Relaxed surfaces of MoMn3Ni12 (Im-3m)

Miller indices refer to the conventional cell with roughly a = 7.1 Å. A slab's termination, or an adsorbate's site, needn't be the most stable one. Unless it was free, the lattice is the bulk crystal's, which may come from another functional.

A (111) slab (15 Mn, 5 Mo and 60 Ni atoms, net moment 85.6 μB), relaxed in r2SCAN:
80
Lattice="10.0742 0 0 5.0371 8.7245 0 0 0 22.8175" pbc="T T F"
Mn 10.074 2.91 7.193
Mn 7.557 7.27 7.193
Mn 12.591 7.27 7.193
Ni 8.805 5.084 7.326
Ni 11.343 5.084 7.326
Ni 10.074 7.282 7.326
Ni 1.264 0.73 7.36
Ni 3.788 0.748 7.371
Ni 6.286 0.748 7.371
Ni 8.81 0.73 7.36
Ni 2.542 2.907 7.371
Mo 5.037 2.908 7.362
Ni 7.532 2.907 7.371
Ni 3.791 5.07 7.371
Ni 6.283 5.07 7.371
Ni 5.037 7.265 7.36
Ni 8.826 3.634 9.347
Ni 11.322 3.634 9.347
Ni 7.56 5.827 9.347
Mo 10.074 5.816 9.282
Ni 12.588 5.827 9.347
Ni 8.808 7.988 9.347
Ni 11.34 7.988 9.347
Mn 2.515 1.452 9.363
Ni 5.037 1.46 9.373
Mn 7.559 1.452 9.363
Ni 10.074 1.465 9.353
Ni 3.783 3.632 9.373
Ni 6.292 3.632 9.373
Mn 5.037 5.82 9.363
Ni 6.306 7.992 9.353
Ni 13.843 7.992 9.353
Mo 0 0 11.409
Ni 2.513 0 11.409
Mn 5.037 0 11.409
Ni 7.562 0 11.409
Ni 1.256 2.176 11.409
Ni 3.785 2.185 11.429
Ni 6.29 2.185 11.429
Ni 8.818 2.176 11.409
Mn 2.519 4.362 11.409
Ni 5.037 4.354 11.429
Mn 7.556 4.362 11.409
Ni 10.074 4.37 11.388
Ni 3.781 6.549 11.409
Ni 6.293 6.549 11.409
Ni 8.822 6.539 11.388
Ni 11.327 6.539 11.388
Ni 8.82 5.092 13.444
Ni 11.329 5.092 13.444
Ni 10.074 7.265 13.444
Ni 1.269 0.732 13.465
Ni 3.771 0.736 13.471
Ni 6.303 0.736 13.471
Ni 8.806 0.732 13.465
Ni 2.523 2.898 13.471
Mo 5.037 2.908 13.535
Ni 7.551 2.898 13.471
Mn 10.074 2.905 13.455
Ni 3.789 5.091 13.471
Ni 6.285 5.091 13.471
Ni 5.037 7.26 13.465
Mn 7.553 7.272 13.455
Mn 12.596 7.272 13.455
Ni 8.828 3.655 15.446
Ni 11.32 3.655 15.446
Ni 7.579 5.818 15.446
Ni 12.569 5.818 15.446
Ni 8.825 7.976 15.446
Ni 11.323 7.976 15.446
Ni 5.037 1.443 15.491
Ni 10.074 1.459 15.458
Ni 3.768 3.641 15.491
Ni 6.306 3.641 15.491
Mo 10.074 5.816 15.456
Ni 6.301 7.995 15.458
Ni 13.848 7.995 15.458
Mn 2.52 1.455 15.625
Mn 7.554 1.455 15.625
Mn 5.037 5.815 15.625

A (110) slab (9 Mn, 3 Mo and 36 Ni atoms, net moment 52.5 μB), relaxed in r2SCAN with the first 16 atoms held:
48
Lattice="6.1692 0 0 -2.0564 5.8163 0 0 0 28.4357" pbc="T T F"
Ni 0 0 12.342
Mn 4.113 1.454 12.334
Ni 2.056 2.908 12.327
Mn 0 4.362 12.334
Ni 2.05 0.725 13.597
Ni 0 2.175 13.597
Ni 4.113 3.642 13.597
Ni 2.062 5.091 13.597
Mo 0 0 14.853
Ni 4.119 1.45 14.853
Mn 2.056 2.908 14.853
Ni -0.006 4.366 14.853
Ni 2.05 0.725 16.109
Ni 0 2.175 16.109
Ni 4.113 3.642 16.109
Ni 2.062 5.091 16.109
Mn 4.098 1.465 7.269
Mn 0.015 4.352 7.269
Ni 2.056 2.908 7.443
Ni 0 0 7.452
Ni 2.058 0.705 8.548
Ni -0.021 2.175 8.548
Ni 4.134 3.641 8.548
Ni 2.055 5.111 8.548
Mn 0 0 9.845
Ni 4.098 1.465 9.807
Mo 2.056 2.908 9.777
Ni 0.015 4.351 9.807
Ni 2.06 0.736 11.079
Ni 0.007 2.187 11.079
Ni 4.106 3.629 11.079
Ni 2.053 5.081 11.079
Ni 0 0 17.374
Mn 4.111 1.455 17.369
Ni 2.056 2.908 17.392
Mn 0.002 4.361 17.369
Ni 2.048 0.724 18.621
Ni 0 2.173 18.621
Ni 4.113 3.644 18.621
Ni 2.064 5.092 18.621
Ni 4.118 1.45 19.891
Mo 2.056 2.908 19.917
Ni -0.005 4.366 19.891
Mn 0 0 19.951
Ni 2.088 0.743 21.045
Ni 0.005 2.217 21.045
Ni 4.108 3.6 21.045
Ni 2.025 5.073 21.045

A (100) slab (9 Mn, 3 Mo and 36 Ni atoms, net moment 51.2 μB), relaxed in r2SCAN with the first 16 atoms held:
48
Lattice="7.1235 0 0 0 7.1235 0 0 0 23.4896" pbc="T T F"
Ni 1.776 0 10.862
Ni 5.348 0 10.862
Ni 0 1.776 10.862
Ni 3.562 1.786 10.852
Ni 1.786 3.562 10.852
Ni 5.337 3.562 10.852
Ni 0 5.348 10.862
Ni 3.562 5.337 10.852
Mo 0 0 12.638
Mn 3.562 0 12.638
Ni 1.776 1.776 12.638
Ni 5.348 1.776 12.638
Mn 0 3.562 12.638
Mn 3.562 3.562 12.638
Ni 1.776 5.348 12.638
Ni 5.348 5.348 12.638
Ni 1.755 0 7.384
Ni 5.369 0 7.384
Ni 0 1.755 7.384
Ni 3.562 1.763 7.353
Ni 1.763 3.562 7.353
Ni 5.361 3.562 7.353
Ni 0 5.369 7.384
Ni 3.562 5.361 7.353
Mo 3.562 3.562 8.987
Mn 0 0 9.099
Mn 3.562 0 9.062
Ni 1.775 1.775 9.076
Ni 5.348 1.775 9.076
Mn 0 3.562 9.062
Ni 1.775 5.348 9.076
Ni 5.348 5.348 9.076
Ni 1.769 0 14.441
Ni 5.355 0 14.441
Ni 0 1.769 14.441
Ni 3.562 1.778 14.404
Ni 1.778 3.562 14.404
Ni 5.345 3.562 14.404
Ni 3.562 5.345 14.404
Ni 0 5.355 14.441
Ni 1.827 1.827 16.063
Ni 5.297 1.827 16.063
Mo 3.562 3.562 16.134
Ni 1.827 5.297 16.063
Ni 5.297 5.297 16.063
Mn 0 0 16.324
Mn 3.562 0 16.325
Mn 0 3.562 16.325

A (211) slab (12 Mn, 4 Mo and 48 Ni atoms, net moment 70.2 μB), relaxed in r2SCAN with the first 24 atoms held:
64
Lattice="6.1692 0 0 0 10.0742 0 0 0 25.4962" pbc="T T F"
Ni 2.062 1.256 10.932
Ni 2.056 3.781 10.923
Ni 2.056 6.293 10.923
Ni 2.062 8.819 10.932
Mo 4.113 0 11.656
Ni 4.113 2.511 11.656
Mn 4.113 5.037 11.656
Ni 4.113 7.563 11.656
Ni 6.163 1.256 12.381
Ni 0 3.781 12.39
Ni 0 6.293 12.39
Ni 6.163 8.819 12.381
Ni 2.062 0 13.106
Mn 2.056 2.519 13.111
Ni 2.05 5.037 13.115
Mn 2.056 7.556 13.111
Ni 4.113 1.256 13.831
Ni 4.119 3.781 13.84
Ni 4.119 6.293 13.84
Ni 4.113 8.819 13.831
Mn 0 0 14.565
Ni 0 2.526 14.565
Mo 0 5.037 14.565
Ni 0 7.548 14.565
Mn 4.026 2.534 7.285
Mn 4.026 7.54 7.285
Ni 4.295 0 7.456
Ni 4.201 5.037 7.488
Ni 6.161 1.306 8.085
Ni 0.005 3.78 8.092
Ni 0.005 6.294 8.092
Ni 6.161 8.769 8.085
Mn 2.068 0 8.629
Mo 2.084 5.037 8.714
Ni 2.02 2.543 8.765
Ni 2.02 7.532 8.765
Ni 4.082 1.272 9.482
Ni 4.099 3.752 9.499
Ni 4.099 6.322 9.499
Ni 4.082 8.802 9.482
Ni 0.013 0 10.205
Mn 6.164 2.513 10.221
Ni 0.017 5.037 10.215
Mn 6.164 7.561 10.221
Ni 2.046 1.255 15.283
Ni 2.04 3.795 15.298
Ni 2.04 6.279 15.298
Ni 2.046 8.819 15.283
Ni 4.125 0 16.001
Mn 4.113 2.521 15.992
Ni 4.104 5.037 16
Mn 4.113 7.554 15.992
Ni 6.165 3.758 16.742
Ni 6.165 6.316 16.742
Ni 0.024 1.244 16.779
Ni 0.024 8.83 16.779
Mo 2.085 0 17.391
Ni 2.055 2.506 17.408
Ni 2.055 7.568 17.408
Mn 1.972 5.037 17.567
Ni 4.093 1.268 18.057
Ni 4.068 3.8 18.062
Ni 4.068 6.274 18.062
Ni 4.093 8.806 18.057

A (211) slab (12 Mn, 4 Mo and 48 Ni atoms, net moment 71 μB), relaxed in r2SCAN:
64
Lattice="6.1692 0 0 0 10.0742 0 0 0 26.2127" pbc="T T F"
Mn 6.066 2.483 7.318
Ni 0.055 10.033 7.496
Ni 2.026 1.274 8.098
Ni 2.05 3.775 8.12
Ni 2.099 6.279 8.145
Ni 2.056 8.824 8.136
Mn 4.191 5.03 8.612
Mo 4.104 0.015 8.74
Ni 4.068 2.507 8.766
Ni 4.114 7.587 8.768
Ni 6.145 1.274 9.492
Ni 6.162 3.785 9.451
Ni 0.005 6.322 9.464
Ni 6.146 8.774 9.485
Mn 2.043 2.52 10.232
Ni 2.071 5.036 10.203
Mn 2.066 7.555 10.224
Ni 2.055 10.072 10.23
Ni 4.106 1.248 10.926
Ni 4.126 3.794 10.908
Ni 4.132 6.286 10.896
Ni 4.112 8.83 10.92
Mo 0.005 5.05 11.607
Mn 6.165 -0.001 11.651
Ni 6.155 2.528 11.657
Ni 0.004 7.556 11.66
Ni 2.045 1.254 12.402
Ni 2.049 3.788 12.378
Ni 2.062 6.291 12.376
Ni 2.056 8.823 12.403
Ni 4.104 0.001 13.125
Mn 4.106 2.52 13.109
Ni 4.122 5.038 13.088
Mn 4.12 7.557 13.103
Ni 6.164 1.254 13.836
Ni 0.001 3.786 13.81
Ni 0.011 6.291 13.811
Ni 0.007 8.825 13.835
Mo 2.051 0.013 14.606
Ni 2.053 2.519 14.552
Mn 2.06 5.036 14.561
Ni 2.07 7.565 14.556
Ni 4.094 1.249 15.317
Ni 4.114 3.793 15.293
Ni 4.12 6.285 15.286
Ni 4.099 8.831 15.304
Mn 6.16 2.518 15.989
Ni 0.001 5.034 15.983
Mn 0.013 7.558 15.98
Ni 6.155 10.073 16.01
Ni 2.051 1.285 16.748
Ni 2.08 3.737 16.727
Ni 2.081 6.312 16.72
Ni 2.063 8.822 16.762
Ni 4.111 2.55 17.444
Ni 4.158 7.544 17.446
Mo 4.122 5.052 17.473
Mn 4.035 10.067 17.601
Ni 6.126 1.242 18.068
Ni 0 3.787 18.076
Ni 0.03 6.311 18.115
Ni 0.006 8.812 18.093
Ni 2.001 4.995 18.717
Mn 2.159 7.521 18.895

A (310) slab (15 Mn, 5 Mo and 60 Ni atoms, net moment 87.4 μB), relaxed in r2SCAN with the first 32 atoms held:
80
Lattice="7.1235 0 0 -3.5618 11.2633 0 0 0 26.3983" pbc="T T F"
Ni 1.776 3.944 11.221
Ni 5.348 3.944 11.221
Ni -1.776 9.579 11.227
Ni 1.776 9.579 11.227
Mn 0 0 11.789
Mo 3.562 0 11.789
Ni 0 5.628 11.782
Ni 3.562 5.635 11.795
Ni 1.786 1.685 12.35
Ni 5.337 1.685 12.35
Ni -1.786 7.32 12.357
Ni 1.786 7.32 12.357
Mn 0 3.379 12.915
Mn 3.562 3.379 12.915
Ni 0 9.017 12.912
Ni 3.562 9.004 12.918
Ni 1.786 5.073 13.48
Ni 5.337 5.073 13.48
Ni -1.776 10.702 13.473
Ni 1.776 10.702 13.473
Ni 0 1.13 14.048
Ni 3.562 1.123 14.035
Mn 0 6.758 14.041
Mo 3.562 6.758 14.041
Ni 1.776 2.814 14.61
Ni 5.348 2.814 14.61
Ni -1.786 8.443 14.603
Ni 1.786 8.443 14.603
Ni 0 4.499 15.171
Ni 3.562 4.512 15.165
Mn 0 10.137 15.168
Mn 3.562 10.137 15.168
Ni 0 3.443 7.437
Ni 1.78 5.113 7.955
Ni 5.343 5.113 7.955
Mn 0 1.092 8.381
Mn 3.562 1.132 8.398
Ni 0 6.771 8.501
Ni 3.562 6.751 8.527
Ni 1.753 2.794 8.985
Ni 5.371 2.794 8.985
Ni -1.808 8.423 9.061
Ni 1.808 8.423 9.061
Mn 3.562 4.445 9.476
Mo 0 4.525 9.522
Ni 0 10.116 9.583
Ni 3.562 10.103 9.593
Ni 1.781 0.548 10.07
Ni 5.343 0.548 10.07
Ni -1.805 6.2 10.121
Ni 1.805 6.2 10.121
Ni 3.562 2.231 10.643
Ni 0 2.252 10.668
Mn 0 7.882 10.661
Mn 3.562 7.891 10.701
Ni 1.789 0.578 15.716
Ni 5.335 0.578 15.716
Ni -1.794 6.171 15.753
Ni 1.794 6.171 15.753
Mo 0 2.236 16.303
Ni 0 7.867 16.271
Ni 3.562 7.858 16.299
Mn 3.562 2.32 16.352
Ni 1.744 3.942 16.848
Ni 5.379 3.942 16.848
Ni -1.805 9.587 16.835
Ni 1.805 9.587 16.835
Ni 3.562 0.031 17.38
Ni 0 -0.001 17.465
Mn 3.562 5.572 17.544
Mn 0 5.625 17.562
Ni 1.784 1.652 17.931
Ni 5.339 1.652 17.931
Ni -1.753 7.41 17.867
Ni 1.753 7.41 17.867
Ni 0 3.249 18.44
Mo 0 9.03 18.403
Mn 3.562 8.985 18.641
Ni -1.694 10.69 18.935
Ni 1.694 10.69 18.935
